Relaxed surfaces of TcHf2Nb5 (Pmm2)

Miller indices refer to the conventional cell with roughly a = 3.3 Å, b = 4.7 Å, c = 9.4 Å. A slab's termination, or an adsorbate's site, needn't be the most stable one. Unless it was free, the lattice is the bulk crystal's, which may come from another functional.

A (001) slab (4 Hf, 10 Nb and 2 Tc atoms), relaxed in r2SCAN with the first 8 atoms held:
16
Lattice="3.305 0 0 0 4.7038 0 0 0 31.6875" pbc="T T F"
Nb 0 2.352 12.275
Nb 1.652 0 12.504
Tc 0 0 14.657
Hf 1.652 2.352 14.751
Hf 1.652 0 16.936
Nb 0 2.352 17.312
Nb 0 0 19.511
Nb 1.652 2.352 19.478
Hf 1.652 0 7.682
Nb 0 2.352 7.862
Nb 1.652 2.352 10.025
Nb 0 0 10.099
Nb 0 2.352 21.752
Nb 1.652 0 21.919
Tc 0 0 23.87
Hf 1.652 2.352 24.186

A (001) slab (4 Hf, 10 Nb and 2 Tc atoms), relaxed in r2SCAN with the first 8 atoms held:
16
Lattice="3.305 0 0 0 4.7038 0 0 0 31.7059" pbc="T T F"
Tc 0 0 12.115
Hf 1.652 2.352 12.209
Hf 1.652 0 14.394
Nb 0 2.352 14.77
Nb 1.652 2.352 16.936
Nb 0 0 16.969
Nb 0 2.352 19.17
Nb 1.652 0 19.399
Nb 1.652 2.352 7.611
Nb 0 0 7.653
Nb 0 2.352 9.735
Nb 1.652 0 9.946
Tc 0 0 21.558
Hf 1.652 2.352 21.651
Hf 1.652 0 23.825
Nb 0 2.352 24.079

A (010) slab (6 Hf, 15 Nb and 3 Tc atoms), relaxed in r2SCAN with the first 8 atoms held:
24
Lattice="3.305 0 0 0 9.4364 0 0 0 26.7594" pbc="T T F"
Nb 0 2.384 12.204
Nb 1.652 4.617 12.204
Nb 0 6.784 12.204
Hf 1.652 9.345 12.204
Tc 0 0.003 14.556
Nb 1.652 2.155 14.556
Nb 0 4.584 14.556
Hf 1.652 7.159 14.556
Nb 0 6.765 7.468
Nb 0 2.439 7.628
Nb 1.652 4.637 7.611
Hf 1.652 9.366 7.652
Hf 1.652 7.112 9.807
Tc 0 9.42 9.848
Nb 1.652 2.202 9.854
Nb 0 4.617 9.893
Nb 0 2.363 16.889
Nb 1.652 4.623 16.926
Hf 1.652 9.337 16.856
Nb 0 6.842 17.031
Tc 0 0.06 19.06
Nb 1.652 2.101 19.133
Nb 0 4.518 19.098
Hf 1.652 7.295 19.327

A (112) slab (10 Hf, 25 Nb and 5 Tc atoms), relaxed in r2SCAN with the first 8 atoms held:
40
Lattice="5.7488 0 0 -1.9487 10.8765 0 0 0 24.5712" pbc="T T F"
Nb 0.024 4.102 12.221
Tc 3.849 6.84 12.232
Hf -0.95 9.49 12.192
Nb 1.949 1.52 12.3
Nb 4.823 1.492 12.283
Nb 2.899 4.3 12.335
Hf 0.974 6.922 12.279
Nb 1.924 9.816 12.379
Hf 4.671 1.283 7.522
Nb 3.841 6.704 7.624
Nb 1.81 1.66 7.744
Nb 2.903 4.226 7.679
Nb -0.016 4.255 7.743
Tc 1.935 9.489 7.737
Hf -0.937 9.55 7.666
Nb 0.94 7.017 7.774
Hf 2.911 -0.001 9.841
Nb 0.061 0.259 9.935
Nb 0.961 2.845 9.938
Nb 3.825 2.858 9.917
Nb 1.913 5.477 9.904
Tc -0.005 8.188 9.896
Hf 2.889 8.262 9.942
Nb -0.97 5.609 10.007
Nb 2.902 0.131 14.621
Nb 3.849 2.785 14.579
Tc 1.953 5.534 14.609
Hf -0.923 5.596 14.627
Hf 2.889 8.181 14.556
Nb 0.024 0.156 14.655
Nb 0.986 2.944 14.652
Nb 0.004 8.395 14.791
Tc 0.017 4.077 16.737
Nb 1.951 1.429 16.794
Nb 4.84 1.661 16.874
Hf 2.925 4.28 16.883
Hf 1.058 6.751 16.906
Nb -1.034 9.679 16.891
Nb 1.919 9.745 16.862
Nb 3.938 7.148 16.983

A (011) slab (6 Hf, 15 Nb and 3 Tc atoms), relaxed in r2SCAN with the first 8 atoms held:
24
Lattice="3.305 0 0 0 10.5438 0 0 0 26.5248" pbc="T T F"
Hf 1.652 3.065 11.71
Nb 0 8.3 11.728
Nb 1.652 6.125 12.812
Nb 0 0.774 12.852
Tc 0 4.199 13.773
Nb 1.652 9.378 13.819
Hf 1.652 2.159 14.79
Nb 0 7.38 14.815
Hf 1.652 1.177 7.694
Nb 0 6.335 7.78
Nb 0 9.369 8.445
Nb 1.652 4.182 8.657
Tc 0 2.106 9.552
Nb 1.652 7.319 9.6
Hf 1.652 10.535 10.547
Nb 0 5.271 10.638
Hf 1.652 5.136 15.889
Nb 0 10.432 15.914
Nb 1.652 8.301 16.983
Nb 0 2.986 17.186
Tc 0 6.283 17.834
Nb 1.652 0.911 17.998
Nb 0 9.393 18.767
Hf 1.652 4.621 18.975

A (021) slab (10 Hf, 25 Nb and 5 Tc atoms), relaxed in r2SCAN with the first 14 atoms held:
40
Lattice="3.305 0 0 0 19.4502 0 0 0 26.3197" pbc="T T F"
Hf 1.652 1.617 11.445
Tc 0 11.434 11.422
Hf 1.652 9.222 11.973
Nb 0 18.583 12.064
Nb 0 6.723 12.596
Nb 1.652 16.48 12.588
Nb 0 14.313 13.128
Nb 1.652 4.366 13.184
Tc 0 2.278 13.704
Hf 1.652 11.911 13.727
Hf 1.652 0.065 14.256
Nb 0 9.427 14.346
Nb 1.652 7.324 14.87
Nb 0 17.017 14.878
Nb 0 17.327 7.508
Nb 1.652 15.38 8.145
Nb 0 5.534 8.314
Nb 1.652 3.213 8.737
Nb 0 13.264 8.73
Tc 0 1.293 9.242
Hf 1.652 10.851 9.282
Hf 1.652 18.414 9.55
Nb 0 8.321 9.687
Nb 1.652 6.194 10.313
Nb 0 15.973 10.334
Nb 0 3.989 10.902
Nb 1.652 13.587 10.919
Nb 0 5.114 15.347
Nb 1.652 14.725 15.423
Hf 1.652 2.711 15.931
Tc 0 12.528 15.987
Hf 1.652 10.229 16.571
Nb 0 0.317 16.767
Nb 0 7.702 17.059
Nb 1.652 17.602 17.109
Nb 1.652 5.44 17.593
Nb 0 15.456 17.576
Tc 0 3.428 18.04
Hf 1.652 13.063 17.982
Hf 1.652 1.529 18.836
